Relaxed structures: amorphous SiO2/HfO2 with an oxide layer of 75% Ac and 25% Be

Each slab has the added oxide between SiO2 below and HfO2 above. Learned potentials melted, quenched and relaxed it. DFT then relaxed only its middle, for up to 12 steps.

A slab (Ac6Be2Hf24O107Si24), relaxed in r2SCAN:
163
Lattice="10.5 0 0 0 10.5 0 0 0 30" pbc="T T F"
O 7.487 4.775 5.481
O 4.785 4.361 5.59
O 6.222 2.207 5.753
O 9.976 4.324 5.914
O 9.567 6.902 5.946
O 2.153 3.563 5.95
Si 6.265 3.812 6.039
O 0.274 1.742 6.24
Si 8.825 5.439 6.244
O 1.538 8.068 6.166
O 9.984 9.557 6.335
O 6.051 10.086 6.313
O 8.296 1.01 6.407
Si 0.625 3.317 6.484
Si 3.409 4.463 6.473
O 2.889 5.972 6.495
O 4.306 8.141 6.57
Si 6.728 1.001 6.737
Si 10.488 8.053 6.684
Si 9.77 0.587 6.827
Si 2.859 7.511 6.935
Si 5.507 8.925 7.316
O 6.395 3.799 7.66
O 8.242 5.737 7.73
O 6.797 7.999 7.754
O 0.604 3.731 8.039
O 3.838 4.085 8.007
O 0.049 7.833 8.336
O 9.853 0.628 8.434
O 6.477 1.127 8.365
Si 7.15 6.618 8.547
O 2.609 7.785 8.518
O 4.895 9.647 8.635
Si 5.287 4.387 8.669
O 5.663 5.964 8.735
Si 1.275 8.281 9.346
Si 5.772 0.187 9.475
Si 0.575 3.748 9.665
Si 0.073 0.643 9.845
O 1.135 9.888 9.77
O 7.895 6.648 9.992
O 5.351 3.743 10.142
O 9.739 4.583 10.143
O 0.613 2.138 10.15
O 1.853 4.41 10.318
O 4.808 1.126 10.364
O 6.924 10.02 10.437
O 1.287 7.499 10.75
O 9.424 0.416 10.998
Si 8.771 5.64 10.957
Si 5.536 2.417 11.055
O 7.104 1.94 11.204
Si 7.846 0.487 11.375
O 7.798 4.778 11.878
O 9.633 6.637 11.945
Ac 3.087 4.717 12.204
Si 0.577 7.345 12.213
O 4.703 2.719 12.389
O 4.621 6.443 12.411
O 7.936 0.059 12.944
O 0.454 8.739 13.017
Be 7.794 4.114 13.175
O 1.451 6.362 13.167
O 7.269 2.709 13.688
Si 5.164 6.603 13.888
O 5.735 9.589 13.979
O 6.684 6.901 14.214
Ac 10.447 0.024 14.324
Si 7.254 10 14.361
Ac 5.013 1.564 14.466
O 8.427 4.526 14.614
O 4.776 5.123 14.652
O 4.177 7.616 14.785
O 1.969 1.588 14.917
O 1.985 4.293 14.936
Be 4.625 9.063 14.931
O 8.438 9.078 14.926
Si 7.86 3.06 15.156
O 7.083 0.704 15.417
Ac 2.006 6.644 15.533
Ac 8.553 6.756 15.501
O 9.195 2.375 15.798
Si 2.19 2.948 15.757
O 3.972 10.097 15.829
O 0.353 8.533 16.135
O 6.589 3.185 16.165
O 3.793 2.878 16.326
Hf 5.144 4.551 16.472
O 0.118 0.375 17.042
O 6.742 5.744 17.117
O 1.374 2.83 17.199
O 0.007 6.002 17.247
O 3.672 5.773 17.289
Si 0.129 9.321 17.516
Hf 10.017 2.178 17.566
Ac 3.32 0.555 17.769
O 9.289 9.004 18.42
O 1.492 9.227 18.462
O 5.448 1.562 18.648
O 8.492 1.388 18.728
O 8.877 4 18.697
O 5.356 9.434 18.698
O 5.241 4.147 18.763
Hf 7.046 5.302 19.003
Hf 6.864 0.33 19.109
Hf 10.362 5.541 19.074
O 1.791 4.781 19.22
Hf 3.712 5.557 19.226
O 8.49 6.54 19.588
O 0.204 2.087 19.661
O 5.626 6.535 19.766
O 3.247 7.343 19.927
O 3.276 1.942 20.028
O 0.331 7.183 20.2
Hf 5.166 2.748 20.297
Hf 9.038 8.331 20.311
Hf 5.077 8.38 20.301
Hf 8.737 2.752 20.375
Hf 1.732 3.141 20.4
Hf 1.744 8.638 20.38
O 6.917 1.549 20.719
O 7.077 4.102 20.745
O 7.121 9.275 20.651
O 10.358 4.228 20.914
O 3.665 4.289 20.899
O 0.004 9.634 20.909
O 3.5 9.634 20.878
O 1.773 3.071 22.499
O 5.275 3.067 22.497
O 8.77 3.069 22.496
O 1.777 8.32 22.503
O 5.271 8.319 22.496
O 8.772 8.318 22.499
O 1.773 0.348 22.695
O 5.271 0.347 22.695
O 8.772 0.345 22.693
O 1.773 5.598 22.693
O 5.273 5.596 22.691
O 8.773 5.597 22.693
Hf 0.022 4.486 22.981
Hf 3.523 4.484 22.979
Hf 7.022 4.484 22.98
Hf 0.022 9.735 22.984
Hf 3.522 9.733 22.985
Hf 7.02 9.734 22.981
Hf 1.772 1.821 24.083
Hf 5.272 1.821 24.084
Hf 8.771 1.822 24.081
Hf 1.774 7.069 24.085
Hf 5.273 7.07 24.081
Hf 8.773 7.07 24.084
O 0.022 0.676 24.508
O 3.52 0.674 24.51
O 7.022 0.675 24.506
O 0.019 3.117 24.454
O 3.523 3.116 24.455
O 7.022 3.118 24.457
O 0.024 5.925 24.508
O 3.524 5.923 24.506
O 7.023 5.925 24.505
O 0.021 8.366 24.459
O 3.526 8.366 24.461
O 7.02 8.367 24.456

A slab (Ac6Be2Hf24O107Si24), relaxed in r2SCAN:
163
Lattice="10.5 0 0 0 10.5 0 0 0 29" pbc="T T F"
O 8.751 1.072 5.061
O 0.899 1.515 5.178
O 9.747 3.645 5.269
O 7.981 8.925 5.339
O 6.188 0.344 5.539
O 9.071 6.394 5.545
O 3.649 1.097 5.593
Si 9.928 2.061 5.649
Si 7.746 10.481 5.778
O 7.373 4.471 5.918
Si 8.949 4.845 6.05
Si 2.13 1.106 6.176
Si 8.864 7.868 6.22
O 10.311 8.581 6.299
Si 5.07 1.144 6.391
O 5.533 2.681 6.557
O 1.906 10.106 6.753
Si 6.373 3.944 7.068
O 9.815 1.931 7.278
O 2.064 2.247 7.31
O 8.029 0.079 7.384
O 5.334 5.141 7.409
Si 0.784 9.171 7.436
O 9.45 4.824 7.607
O 8.181 7.773 7.705
O 4.922 0.519 7.891
O 1.421 7.861 8.122
Si 9.256 0.728 8.217
O 7.304 3.575 8.362
O 10.433 10.126 8.448
O 3.167 4.187 8.558
Si 4.35 5.271 8.677
Si 2.384 2.801 8.773
O 3.718 6.763 8.757
Si 9.325 5.204 9.162
Si 2.711 7.98 9.217
Si 4.304 0.395 9.346
Si 8.393 7.504 9.316
O 9.835 6.718 9.425
O 3.551 9.417 9.357
O 3.264 1.632 9.544
O 1.026 2.962 9.544
O 8.468 1.165 9.575
O 7.722 5.65 9.592
Si 6.789 4.229 9.782
O 5.309 4.836 9.926
O 5.656 0.693 10.247
O 9.534 4.119 10.308
O 7.913 8.415 10.464
Si 7.188 1.286 10.597
O 2.003 7.783 10.637
O 6.939 2.984 10.806
Si 0.366 3.391 10.941
O 1.158 4.547 11.699
O 0.081 2.088 11.805
O 7.466 0.763 12.054
O 3.572 3.435 12.194
O 3.188 6.102 12.187
Si 2.336 7.482 12.204
Si 2.591 4.614 12.565
O 3.379 8.695 12.689
Ac 8.077 9.079 13.107
O 1.063 7.51 13.17
Ac 5.541 2.421 13.259
O 10.003 0.097 13.447
Si 0.017 1.63 13.383
O 5.715 7.515 13.439
O 7.907 6.327 13.837
Si 4.605 8.683 13.753
O 5.401 10.087 13.859
O 1.571 1.446 14.004
O 2.065 4.733 14.091
O 5.556 4.831 14.117
O 9.804 2.813 14.207
Si 6.373 6.204 14.276
Ac 10.2 5.644 14.787
O 3.876 2.455 15.017
Ac 1.197 9.317 15.029
O 6.865 1.464 15.05
O 9.622 8.074 15.124
O 3.954 8.306 15.204
Be 6.195 0.123 15.293
Si 2.379 1.976 15.328
O 7.1 9.252 15.706
Ac 3.58 4.844 15.929
O 6.034 6.574 15.928
O 8.135 4.581 16.242
Ac 8.75 2.146 16.344
O 1.708 3.122 16.27
O 1.659 6.588 16.302
O 9.816 10.459 16.316
O 2.292 0.729 16.405
O 5.218 0.047 16.669
Hf 5.273 8.534 16.739
Hf 8.83 8.851 16.793
Hf 7.295 5.755 17.488
O 8.97 6.854 17.53
O 0.401 8.555 17.914
O 3.823 2.918 18.012
O 6.719 7.873 18.05
O 3.683 8.314 18.041
Hf 1.844 1.866 18.119
O 0.072 2.976 18.147
Hf 5.153 1.287 18.249
O 6.948 2.263 18.18
Hf 1.811 7.039 18.186
O 3.144 5.533 18.522
O 5.853 4.835 18.805
O 8.621 9.794 18.846
O 3.365 0.555 18.987
Be 9.385 6.445 19.031
O 0.772 0.55 19.139
O 0.396 5.879 19.089
O 8.51 4.995 19.209
O 5.71 10.227 19.432
Hf 3.867 4.117 19.631
Hf 0.005 9.408 19.639
Hf 7.152 3.478 19.72
Hf 10.455 3.975 19.746
Hf 7.107 8.79 19.773
Hf 3.78 9.256 19.834
O 1.965 3.199 19.994
O 1.912 8.287 20.102
O 5.315 2.601 20.194
O 8.906 7.604 20.155
O 8.924 2.653 20.259
O 5.297 7.875 20.278
O 0.126 0.742 21.786
O 3.627 0.737 21.784
O 7.131 0.736 21.784
O 0.133 5.993 21.791
O 3.625 5.985 21.788
O 7.127 5.987 21.786
O 0.129 3.27 21.977
O 3.628 3.263 21.98
O 7.13 3.263 21.98
O 0.13 8.519 21.98
O 3.628 8.512 21.982
O 7.13 8.513 21.981
Hf 5.378 2.15 22.268
Hf 1.876 2.152 22.266
Hf 8.88 2.151 22.269
Hf 1.878 7.4 22.275
Hf 5.378 7.399 22.271
Hf 8.88 7.402 22.27
Hf 0.13 4.736 23.372
Hf 3.628 4.735 23.371
Hf 7.129 4.734 23.369
Hf 0.13 9.988 23.37
Hf 3.63 9.986 23.368
Hf 7.13 9.986 23.369
O 1.877 0.781 23.739
O 5.378 0.778 23.74
O 8.877 0.779 23.744
O 5.377 6.028 23.744
O 8.876 6.028 23.741
O 1.877 3.587 23.795
O 5.379 3.586 23.794
O 8.881 3.587 23.797
O 1.879 6.029 23.751
O 1.879 8.84 23.798
O 5.379 8.838 23.795
O 8.88 8.837 23.797

A slab (Ac6Be2Hf24O107Si24), relaxed in r2SCAN:
163
Lattice="10.5 0 0 0 10.5 0 0 0 30" pbc="T T F"
O 8.5 3.417 5.249
O 6.526 1.433 5.768
Si 7.221 2.867 6.169
O 3.839 0.305 6.337
O 5.876 3.805 6.382
Si 9.366 3.855 6.639
Si 5.399 0.698 6.734
O 9.153 5.465 6.791
O 0.466 3.497 6.859
O 6.089 9.77 7.002
O 1.533 9.385 7.189
Si 2.679 0.043 7.485
O 8.234 2.994 7.521
O 3.312 3.668 7.482
O 7.688 7.738 7.579
O 1.906 1.447 7.717
Si 4.943 3.433 7.693
Si 1.785 3.06 7.784
O 5.182 1.82 7.924
Si 8.811 6.591 7.912
O 10.291 7.312 8.104
Si 6.584 8.789 8.169
Si 1.046 8.331 8.367
O 2.461 7.602 8.811
O 5.242 8.067 8.792
O 3.459 9.999 8.831
O 5.672 4.279 8.872
O 8.081 5.749 9.11
O 7.314 9.8 9.218
O 1.367 3.552 9.28
Si 3.756 8.474 9.363
O 0.505 9.265 9.581
O 7.099 1.905 10.205
O 3.416 4.914 10.243
Si 7.654 0.373 10.338
Si 4.998 4.737 10.281
O 9.258 0.548 10.454
Si 7.519 5.788 10.644
Si 2.135 4.004 10.658
O 5.903 5.988 10.693
O 3.821 8.526 10.947
Si 10.366 9.933 10.874
O 7.858 4.252 11.274
Si 6.834 2.963 11.396
O 5.338 3.561 11.357
O 0.996 4.82 11.407
O 7.995 6.967 11.592
O 2.656 2.853 11.744
O 6.961 10.281 11.677
O 0.988 0.178 11.752
O 9.632 8.88 11.831
Be 1.061 6.156 12.216
O 4.662 1.089 12.252
Si 9.098 7.597 12.631
O 10.168 6.416 12.745
O 2.35 6.75 12.68
Si 6.166 0.653 12.78
O 7.009 2.127 12.812
Si 3.466 1.997 12.889
Ac 9.977 3.633 13.047
Ac 3.492 8.74 13.256
Si 0.944 0.317 13.401
O 2.47 0.943 13.587
O 10.315 1.33 13.901
Be 2.62 5.86 13.867
O 8.535 7.975 14.108
O 1.046 9.367 14.081
O 5.996 10.253 14.055
O 4.02 2.833 14.188
O 1.496 4.86 14.203
O 8.193 4.624 14.273
O 3.779 6.286 14.721
O 6.239 6.792 15.237
Hf 8.215 6.268 15.357
O 10.359 3.653 15.637
Si 0.711 5.056 15.623
Si 4.55 2.846 15.745
O 10.313 6.407 15.713
Si 4.939 5.975 15.776
O 5.251 4.331 15.876
O 4.01 9.228 15.879
O 5.67 1.717 16.15
Ac 7.92 2.934 16.165
Ac 6.468 9.331 16.181
Ac 10.256 9.05 16.285
O 1.736 0.004 16.621
O 8.346 0.53 16.794
O 1.742 5.032 16.841
O 3.581 2.51 17.008
O 8.104 5.142 17.009
Si 2.861 9.391 16.987
O 8.234 7.71 17.071
O 1.98 8.027 17.249
Ac 1.143 2.237 17.292
O 4.672 6.559 17.257
Hf 4.984 1.399 18.261
O 9.47 2.638 18.293
O 3.618 10.02 18.371
Hf 1.511 6.287 18.451
O 6.652 2.547 18.58
Hf 8.548 6.322 18.637
O 10.258 5.125 18.743
O 10.009 10.337 18.72
O 6.477 10.394 18.663
Hf 8.383 1.042 18.891
O 3.099 4.888 18.875
O 10.432 7.58 18.919
O 6.616 5.466 19.07
Hf 4.69 6.14 19.195
O 2.807 7.266 19.698
O 4.281 2.27 19.802
O 1.31 2.582 19.755
O 5.163 7.889 20.004
O 8.119 7.897 19.951
Hf 10.097 3.686 20.188
Hf 10.028 9.052 20.2
Hf 6.8 3.817 20.273
Hf 3.268 9.111 20.274
Hf 6.612 9.178 20.345
Hf 2.916 3.633 20.375
O 8.374 2.475 20.512
O 8.449 5.017 20.701
O 1.41 9.808 20.711
O 8.371 10.319 20.741
O 4.871 4.775 20.802
O 1.299 4.929 20.849
O 4.863 10.26 20.857
O 3.126 3.757 22.431
O 6.623 3.761 22.434
O 10.129 3.764 22.43
O 3.128 9.008 22.422
O 6.628 9.012 22.427
O 10.127 9.014 22.431
O 3.129 1.035 22.625
O 6.63 1.04 22.62
O 10.129 1.04 22.617
O 3.127 6.283 22.619
O 6.629 6.287 22.621
O 10.126 6.291 22.628
Hf 1.374 5.172 22.913
Hf 4.877 5.168 22.913
Hf 8.378 5.175 22.915
Hf 1.378 10.422 22.909
Hf 4.879 10.422 22.909
Hf 8.379 10.423 22.909
Hf 3.128 2.506 24.016
Hf 6.629 2.505 24.015
Hf 10.129 2.507 24.011
Hf 3.129 7.756 24.006
Hf 6.629 7.759 24.01
Hf 10.128 7.761 24.016
O 1.377 1.357 24.438
O 4.881 1.359 24.437
O 8.379 1.358 24.437
O 1.374 3.799 24.388
O 4.874 3.801 24.392
O 8.38 3.799 24.385
O 1.38 6.61 24.439
O 4.878 6.609 24.433
O 8.376 6.611 24.444
O 1.38 9.051 24.382
O 4.877 9.051 24.381
O 8.377 9.053 24.383

A slab (Ac6Be2Hf24O107Si24), relaxed in r2SCAN:
163
Lattice="10.5 0 0 0 10.5 0 0 0 29" pbc="T T F"
O 8.848 3.365 5.131
O 1.021 2.878 5.152
O 9.662 0.844 5.282
O 3.728 3.622 5.317
O 1.872 5.429 5.338
O 8.934 8.699 5.279
O 8.555 5.945 5.361
O 5.6 1.878 5.62
O 6.349 4.383 5.613
Si 10.038 2.383 5.671
Si 2.183 3.877 5.747
Si 7.954 4.515 5.878
O 3.03 7.819 5.966
Si 8.817 10.15 6.014
Si 5.149 3.364 6.065
Si 9.135 7.288 6.08
O 4.617 9.996 6.134
O 7.244 10.468 6.13
Si 1.817 6.752 6.294
O 0.26 7.228 6.258
Si 5.798 0.552 6.51
Si 4.233 8.568 6.8
O 5.679 7.827 6.996
O 10.024 2.492 7.299
O 2.139 3.711 7.368
O 8.223 7.359 7.439
O 8.171 4.303 7.493
O 9.385 9.998 7.515
O 4.959 3.397 7.693
O 2.187 6.271 7.805
O 5.723 0.973 8.092
Si 9.48 3.697 8.241
Si 6.803 7.678 8.165
O 0.044 4.913 8.344
O 3.749 8.803 8.315
O 1.15 9.013 8.312
Si 1.66 4.864 8.4
Si 10.202 9.527 8.796
Si 5.275 2.337 8.868
O 6.309 6.455 9.103
O 7.032 8.926 9.205
Si 2.484 9.194 9.23
O 2.49 0.239 9.637
O 3.857 2.376 9.59
O 9.128 3.063 9.684
O 9.516 8.351 9.692
O 10.252 0.299 9.794
O 2.05 4.606 9.966
O 6.351 2.688 10.052
Si 8.087 8.633 10.43
Si 3.148 1.35 10.599
O 2.286 8.344 10.604
Si 6.217 6.554 10.722
O 7.578 7.336 11.225
Si 9.856 0.08 11.345
O 1.957 2.271 11.261
Si 9.374 2.977 11.261
O 6.317 5.019 11.255
Si 1.645 3.858 11.371
O 4.92 7.116 11.419
O 8.366 9.892 11.423
Si 6.429 3.43 11.498
O 4.182 0.716 11.595
O 0.019 4.039 11.661
O 9.761 1.565 11.95
O 7.988 3.265 12.085
Si 1.746 8.666 12.091
O 0.437 9.661 12.085
O 5.45 3.105 12.711
O 2.252 4.486 12.713
O 1.42 7.374 13.001
Ac 4.433 5.555 13.123
O 2.787 9.433 13.112
Ac 4.794 0.696 13.796
O 7.405 1.25 14.294
O 8.763 4.998 14.276
Hf 8.416 2.963 14.433
Ac 0.644 5.378 14.491
O 6.202 5.957 14.616
O 6.285 9.415 14.582
Be 7.544 10.244 14.656
O 10.337 2.648 14.788
Hf 2.238 8.525 14.815
Be 7.683 5.892 14.976
O 3.224 6.858 15.036
O 0.328 7.775 15.393
O 8.77 9.795 15.528
O 2.921 1.466 15.612
O 3.721 9.533 15.707
O 0.868 10.163 15.898
Si 10.121 9.097 16.017
Ac 5.492 7.719 16.095
Hf 1.093 1.907 16.177
O 8.014 6.797 16.228
O 7.845 3.347 16.251
O 1.847 3.814 16.519
Hf 3.62 0.381 17.278
O 9.828 8.746 17.62
O 5.578 0.253 17.746
O 9.967 2.251 17.705
O 9.85 5.405 17.811
O 4.559 5.474 17.794
O 4.154 2.366 17.929
Ac 8.121 0.285 18.047
Hf 8.506 3.815 18.028
Hf 3.161 4.065 18.013
Hf 8.544 7.078 18.075
O 1.754 1.011 18.165
O 3.598 9.087 18.304
O 6.899 8.274 18.407
O 7.199 2.575 18.838
O 7.391 5.461 18.798
O 1.898 6.52 18.884
Ac 1.343 8.853 19.305
O 1.745 3.736 19.416
Hf 5.486 1.853 19.503
Hf 0.484 2.04 19.485
Hf 0.468 5.445 19.528
Hf 5.537 5.591 19.505
Hf 5.357 9.226 19.471
O 6.733 0.194 19.938
O 9.93 0.365 19.893
O 9.666 3.67 19.93
O 9.749 7.138 19.902
O 4.604 3.841 19.973
O 4.7 7.306 20.049
O 4.142 0.361 20.07
O 0.393 2.025 21.634
O 0.394 5.52 21.638
O 0.394 9.026 21.636
O 5.646 2.028 21.654
O 5.644 5.527 21.653
O 5.647 9.022 21.652
O 3.118 2.024 21.841
O 8.365 2.021 21.838
O 3.12 5.521 21.843
O 8.365 5.523 21.831
O 3.121 9.026 21.843
O 8.366 9.021 21.828
Hf 4.234 0.275 22.135
Hf 9.482 0.272 22.115
Hf 4.236 3.772 22.139
Hf 9.483 3.773 22.116
Hf 4.237 7.274 22.136
Hf 9.484 7.272 22.116
Hf 1.641 2.022 23.224
Hf 6.901 2.02 23.235
Hf 1.646 5.519 23.226
Hf 6.901 5.522 23.233
Hf 1.645 9.023 23.224
Hf 6.903 9.019 23.231
O 0.35 0.278 23.589
O 5.605 0.275 23.607
O 8.049 0.266 23.649
O 0.351 3.772 23.591
O 5.607 3.776 23.613
O 8.049 3.773 23.649
O 0.352 7.273 23.59
O 5.605 7.274 23.612
O 8.05 7.272 23.647
O 2.791 0.273 23.657
O 2.793 3.77 23.66
O 2.792 7.272 23.653

A slab (Ac6Be2Hf24O107Si24), relaxed in r2SCAN:
163
Lattice="10.5 0 0 0 10.5 0 0 0 29" pbc="T T F"
O 0.058 4.29 5.094
O 0.013 8.662 5.086
O 9.067 2.102 5.202
O 8.322 10.027 5.165
O 1.52 6.485 5.337
O 8.272 7.332 5.359
O 2.578 8.879 5.425
O 6.614 1.457 5.483
O 2.605 4.09 5.459
O 8.034 4.657 5.556
Si 9.034 8.709 5.735
Si 8.101 0.973 5.838
Si 9.26 3.594 5.763
Si 1.323 4.971 5.833
Si 1.286 8.006 5.814
O 4.821 10.1 5.849
O 4.25 2.17 5.943
O 4.728 7.453 5.98
Si 5.319 1.043 6.339
O 4.949 4.838 6.281
Si 3.943 8.838 6.276
Si 3.852 3.66 6.371
Si 8.076 6.075 6.363
Si 5.199 6.271 6.986
O 6.773 6.34 7.247
O 9.481 3.463 7.38
O 9.29 6.03 7.444
O 1.049 8.034 7.427
O 9.126 8.83 7.36
O 8.233 0.871 7.461
O 1.112 4.947 7.462
O 5.707 0.946 7.929
O 3.523 3.583 7.931
O 3.565 8.89 7.855
Si 10.117 4.784 8.084
O 4.507 6.543 8.433
Si 10.39 8.672 8.362
Si 7.152 0.854 8.68
O 1.491 1.993 8.708
Si 4.17 7.972 9.044
O 0.452 10.063 9.011
Si 2.804 2.917 9.211
O 7.418 2.388 9.433
O 5.566 8.658 9.438
O 9.663 4.34 9.58
O 9.754 7.847 9.619
Si 0.695 1.008 9.709
O 9.739 1.654 10.021
O 2.078 4.187 9.963
O 7.264 10.387 9.97
O 3.91 2.273 10.128
Si 8.832 2.97 10.059
O 3.366 7.592 10.38
Si 6.307 9.269 10.707
O 0.935 6.463 10.812
O 1.426 1.072 11.132
Si 10.041 7.264 11.108
Si 1.63 5.063 11.188
O 5.492 6.063 11.349
O 8.502 3.456 11.606
Si 4.042 6.686 11.588
O 7.15 8.252 11.612
O 9.048 6.054 11.694
O 5.25 10.003 11.73
Ac 5.514 2.682 11.873
O 0.534 4.313 12.13
O 2.937 5.557 12.063
Be 6.554 6.87 12.201
O 10.176 8.309 12.31
Si 9.411 4.607 12.39
O 2.658 9.776 12.366
Si 2.26 0.861 12.511
O 4.217 7.781 12.767
Si 4.151 9.4 12.818
O 3.602 1.641 12.862
O 6.876 1.159 13.5
Ac 8.458 9.816 13.458
O 1.207 1.048 13.746
O 6.664 6.613 13.692
O 5.035 3.786 13.929
O 9.341 4.579 13.982
Ac 0.974 6.703 14.18
O 4.391 9.762 14.38
Be 0.872 10.374 14.71
O 1.987 4.451 14.798
O 3.303 6.762 15.132
O 1.664 9.099 15.058
Hf 3.972 4.747 15.205
O 8.46 8.139 15.201
O 9.956 0.122 15.251
Ac 5.46 1.392 15.377
Ac 0.26 2.938 15.372
Hf 6.956 6.827 15.53
Hf 3.444 8.564 15.854
O 5.554 8.079 16.138
O 3.912 3.063 16.32
O 5.884 5.207 16.321
O 0.179 6.734 16.342
Ac 9.678 9.005 17.088
O 1.641 1.686 17.245
O 7.216 10.294 17.196
O 6.707 2.331 17.302
O 4.128 9.903 17.441
O 0.862 4.199 17.553
O 2.111 8.075 17.59
O 3.113 5.464 17.684
Hf 2.75 3.409 17.897
O 7.658 7.668 17.936
Hf 6.419 4.155 18.016
O 8.322 4.824 18.045
Hf 1.119 6.165 17.968
Hf 6.07 8.9 17.991
O 9.338 1.069 18.254
Hf 7.421 1.173 18.863
Hf 0.627 1.398 18.907
O 4.492 3.817 18.918
O 4.53 7.722 18.909
Hf 3.077 9.078 18.961
O 10.17 6.984 19.091
O 6.22 5.8 19.334
Hf 8.31 6.283 19.315
O 1.352 10.147 19.45
Hf 4.17 5.79 19.48
O 6.125 10.218 19.576
O 1.872 2.833 19.696
O 6.923 3.01 19.823
O 2.229 6.249 20.08
O 8.089 0.818 20.847
O 0.138 1.317 21.013
O 3.122 9.097 21.016
O 10.407 4.604 21.188
O 8.097 5.645 21.245
O 8.269 8.475 21.301
O 4.68 4.859 21.361
O 5.584 8.233 21.442
Hf 1.187 3.028 21.607
Hf 6.172 3.34 21.628
Hf 1.473 10.182 21.642
Hf 6.614 10.079 21.71
O 5.477 1.418 21.783
Hf 1.079 6.289 21.864
O 0.621 8.258 21.979
O 2.5 1.578 22.134
Hf 6.751 6.762 22.39
Hf 9.171 1.264 22.552
O 2.115 4.484 22.613
O 7.805 2.759 22.674
Hf 8.96 4.571 22.77
Hf 3.959 8.399 22.845
Hf 9.344 8.542 23.011
O 6.682 4.835 23.076
O 2.663 6.812 23.071
Hf 4.086 1.169 23.215
O 10.267 2.952 23.195
Hf 3.97 5.072 23.176
O 7.994 10.22 23.218
O 10.492 10.314 23.163
O 10.043 6.231 23.256
O 5.278 9.979 23.336
O 2.764 9.961 23.375
O 5.048 6.785 23.609
O 4.417 3.119 23.69
O 7.81 7.52 23.783

A slab (Ac6Be2Hf24O107Si24), relaxed in r2SCAN:
163
Lattice="10.5 0 0 0 10.5 0 0 0 29" pbc="T T F"
O 4.976 3.59 5.195
O 7.311 4.863 5.247
O 5.118 6.359 5.256
O 6.064 8.851 5.308
O 5.819 0.955 5.396
O 8.28 0.032 5.528
O 8.697 2.614 5.501
O 0.345 1.408 5.574
O 3.318 1.573 5.674
Si 5.746 4.946 5.712
Si 4.845 2.131 5.947
O 3.46 8.271 5.911
Si 6.719 10.214 5.932
O 9.864 5.05 6.005
Si 5.002 7.804 5.985
Si 9.296 1.217 6.077
Si 8.514 4.124 6.059
Si 1.825 1.175 6.252
O 1.703 10.051 6.257
O 1.164 7.209 6.463
Si 2.095 8.552 6.737
Si 0.31 5.913 7.036
O 5.679 4.941 7.344
O 1.847 2.175 7.54
O 5.481 2.404 7.457
O 7.958 3.794 7.556
O 5.318 7.782 7.585
O 6.62 9.999 7.57
O 9.252 0.925 7.707
O 1.253 4.799 7.769
Si 6.4 3.652 8.028
O 9.771 6.56 8.062
O 2.117 8.838 8.336
Si 1.799 3.466 8.518
Si 5.643 9.071 8.519
O 8.858 8.914 8.736
Si 8.412 10.428 8.672
O 4.357 10.012 8.836
O 3.206 4.09 9.152
Si 9.565 7.508 9.393
Si 2.922 9.583 9.48
O 6.419 3.755 9.587
O 1.968 0.299 9.776
O 1.019 2.786 9.787
O 7.664 0.627 9.869
O 5.958 8.409 9.959
O 4.385 6.246 10.174
O 0.36 7.854 10.208
O 8.473 6.832 10.39
Si 3.644 4.81 10.571
Si 1.857 1.634 10.683
O 3.324 8.572 10.693
Si 4.729 7.686 10.822
O 3.252 2.203 11.127
Si 6.356 3.897 11.182
Si 7.56 1.039 11.517
O 4.801 4.108 11.539
O 2.449 5.092 11.61
O 7.101 2.585 11.712
O 7.081 5.182 11.798
Si 8.31 6.229 11.902
O 1.095 1.201 12.024
O 6.328 0.181 12.119
O 9.006 0.827 12.107
O 9.68 5.35 12.261
Ac 1.198 7.164 12.315
Be 10.22 1.667 12.422
O 5.043 7.678 12.377
O 8.122 7.219 13.133
O 10.42 2.969 13.2
Ac 2.627 3.131 13.289
Si 9.943 4.424 13.646
Si 5.874 0.47 13.682
Si 4.568 8.138 13.896
O 2.969 8.387 13.863
O 0.421 8.721 13.932
O 4.662 1.496 13.958
O 5.397 9.513 14.28
O 7.28 1.015 14.357
O 0.677 5.168 14.396
O 8.556 4.232 14.479
Be 1.732 8.746 14.732
O 4.985 6.958 14.87
Ac 7.175 6.393 15.232
Ac 9.477 9.81 15.461
Hf 7.78 2.557 15.612
O 3.142 3.591 15.602
O 1.411 1.223 15.992
O 1.538 8.866 16.217
Ac 3.799 1.439 16.317
O 9.229 1.604 16.394
O 7.018 4.282 16.591
O 7.617 8.421 16.606
O 6.338 1.621 16.663
Ac 1.73 4.948 16.937
O 2.992 7.03 17.735
Hf 0.729 1.416 17.755
O 10.273 9.999 17.941
O 10.442 3.33 17.968
O 0.177 6.882 17.987
Hf 1.531 8.446 18.117
O 5.11 10.093 18.102
O 5.011 3.181 18.226
O 5.805 6.617 18.179
Hf 6.621 8.565 18.305
O 2.412 2.491 18.432
Hf 6.497 4.67 18.466
O 2.3 10.434 18.532
Hf 6.273 1.42 18.587
O 7.555 10.453 18.936
O 8.31 5.22 19.103
O 7.503 2.851 19.208
O 2.792 5.048 19.403
Hf 3.99 6.68 19.474
O 8.185 8.124 19.478
Hf 9.415 3.397 19.622
Hf 9.614 6.665 19.634
Hf 3.684 3.334 19.703
Hf 3.857 9.968 19.722
Hf 9.32 9.976 19.693
O 2.772 8.276 19.881
O 10.188 1.411 19.987
O 4.867 1.37 20.142
O 5.301 8.431 20.113
O 5.248 4.9 20.172
O 0.128 8.462 20.175
O 0.059 4.936 20.264
O 4.023 3.168 21.822
O 9.274 3.164 21.821
O 4.026 6.661 21.817
O 9.273 6.666 21.817
O 4.023 10.177 21.814
O 9.272 10.176 21.813
O 1.299 3.166 22.02
O 6.549 3.163 22.011
O 1.296 6.663 22.014
O 6.547 6.659 22.017
O 1.296 10.167 22.01
O 6.545 10.162 22.014
Hf 0.18 1.416 22.305
Hf 5.43 1.413 22.303
Hf 0.182 4.913 22.308
Hf 5.43 4.91 22.308
Hf 0.183 8.416 22.301
Hf 5.436 8.411 22.304
Hf 2.767 3.164 23.408
Hf 8.014 3.16 23.403
Hf 2.768 6.663 23.399
Hf 8.018 6.66 23.402
Hf 2.767 10.168 23.398
Hf 8.018 10.165 23.399
O 1.614 1.413 23.832
O 4.056 1.416 23.776
O 6.863 1.413 23.828
O 9.305 1.412 23.778
O 1.618 4.917 23.834
O 4.058 4.915 23.78
O 6.866 4.908 23.833
O 9.306 4.915 23.776
O 1.621 8.416 23.822
O 4.06 8.417 23.769
O 6.871 8.411 23.829
O 9.31 8.417 23.77
